Relaxed structures: CsCd4P3

One point defect at a time was put into CsCd4P3: P vacancy (4-fold site); Cd interstitial; H interstitial. The perfect cell has 32 atoms. Its lattice was held, and the atoms relaxed.

A neutral P vacancy (4-fold site) in CsCd4P3 (P4/mmm), 32-atom cell, spin-polarized, relaxed in r2SCAN:
{"group": "I4mm", "cell": {"a": 8.882, "c": 21.416}, "sites": [["Cd", "8d", 0, 0.2348, 0.4167], ["Cd", "8d", 0, 0.25, 0.0815], ["Cd", "8d", 0, 0.2511, 0.5793], ["Cd", "8d", 0, 0.2527, 0.9214], ["Cs", "8c", 0.2421, 0.2421, 0.7492], ["P", "2a", 0, 0, 0.1479], ["P", "2a", 0, 0, 0.6443], ["P", "2a", 0, 0, 0.8575], ["P", "4b", 0, 0.5, 0.1461], ["P", "4b", 0, 0.5, 0.3562], ["P", "8c", 0.2499, 0.2499, 0.5004]]}

A neutral P vacancy (4-fold site) in CsCd4P3 (P4/mmm), 32-atom cell, spin-polarized, relaxed in PBEsol:
{"group": "I4mm", "cell": {"a": 8.768, "c": 20.971}, "sites": [["Cd", "8d", 0, 0.2359, 0.4166], ["Cd", "8d", 0, 0.2493, 0.0824], ["Cd", "8d", 0, 0.2515, 0.5798], ["Cd", "8d", 0, 0.2524, 0.9202], ["Cs", "8c", 0.2421, 0.2421, 0.7492], ["P", "2a", 0, 0, 0.1517], ["P", "2a", 0, 0, 0.6466], ["P", "2a", 0, 0, 0.854], ["P", "4b", 0, 0.5, 0.1488], ["P", "4b", 0, 0.5, 0.3531], ["P", "8c", 0.2497, 0.2497, 0.9998]]}

A neutral Cd interstitial in CsCd4P3 (P4/mmm), 32-atom cell, relaxed in r2SCAN:
{"group": "I4mm", "cell": {"a": 8.882, "c": 21.416}, "sites": [["Cd", "2a", 0, 0, 0.7576], ["Cd", "8d", 0, 0.2504, 0.4292], ["Cd", "8d", 0, 0.2504, 0.0859], ["Cd", "8d", 0, 0.2587, 0.5835], ["Cd", "8d", 0, 0.2588, 0.9317], ["Cs", "8c", 0.2229, 0.2229, 0.2575], ["P", "2a", 0, 0, 0.1504], ["P", "2a", 0, 0, 0.3647], ["P", "2a", 0, 0, 0.6446], ["P", "2a", 0, 0, 0.8707], ["P", "4b", 0, 0.5, 0.1536], ["P", "4b", 0, 0.5, 0.3615], ["P", "8c", 0.25, 0.25, 0.5076]]}

A neutral Cd interstitial in CsCd4P3 (P4/mmm), 32-atom cell, relaxed in PBEsol:
{"group": "I4mm", "cell": {"a": 8.768, "c": 20.971}, "sites": [["Cd", "2a", 0, 0, 0.7576], ["Cd", "8d", 0, 0.2497, 0.4283], ["Cd", "8d", 0, 0.2497, 0.0868], ["Cd", "8d", 0, 0.2612, 0.5838], ["Cd", "8d", 0, 0.2613, 0.9314], ["Cs", "8c", 0.2233, 0.2233, 0.2576], ["P", "2a", 0, 0, 0.1539], ["P", "2a", 0, 0, 0.3612], ["P", "2a", 0, 0, 0.6435], ["P", "2a", 0, 0, 0.8718], ["P", "4b", 0, 0.5, 0.1569], ["P", "4b", 0, 0.5, 0.3582], ["P", "8c", 0.25, 0.25, 0.5076]]}

A neutral H interstitial in CsCd4P3 (P4/mmm), 32-atom cell, relaxed in r2SCAN:
{"group": "I4mm", "cell": {"a": 8.882, "c": 21.416}, "sites": [["Cd", "8d", 0, 0.2457, 0.9212], ["Cd", "8d", 0, 0.2481, 0.0833], ["Cd", "8d", 0, 0.2509, 0.5812], ["Cd", "8d", 0, 0.2688, 0.4299], ["Cs", "8c", 0.2453, 0.2453, 0.7508], ["H", "2a", 0, 0, 0.3111], ["P", "2a", 0, 0, 0.1506], ["P", "2a", 0, 0, 0.3779], ["P", "2a", 0, 0, 0.6457], ["P", "2a", 0, 0, 0.8536], ["P", "4b", 0, 0.5, 0.147], ["P", "4b", 0, 0.5, 0.3556], ["P", "8c", 0.2463, 0.2463, 0.0024]]}

A neutral H interstitial in CsCd4P3 (P4/mmm), 32-atom cell, relaxed in PBEsol:
{"group": "I4mm", "cell": {"a": 8.768, "c": 20.971}, "sites": [["Cd", "8d", 0, 0.2455, 0.9201], ["Cd", "8d", 0, 0.2479, 0.0847], ["Cd", "8d", 0, 0.2511, 0.5818], ["Cd", "8d", 0, 0.2692, 0.4292], ["Cs", "8c", 0.2451, 0.2451, 0.7508], ["H", "2a", 0, 0, 0.3072], ["P", "2a", 0, 0, 0.1544], ["P", "2a", 0, 0, 0.3763], ["P", "2a", 0, 0, 0.6483], ["P", "2a", 0, 0, 0.8501], ["P", "4b", 0, 0.5, 0.1502], ["P", "4b", 0, 0.5, 0.3526], ["P", "8c", 0.2455, 0.2455, 0.0026]]}
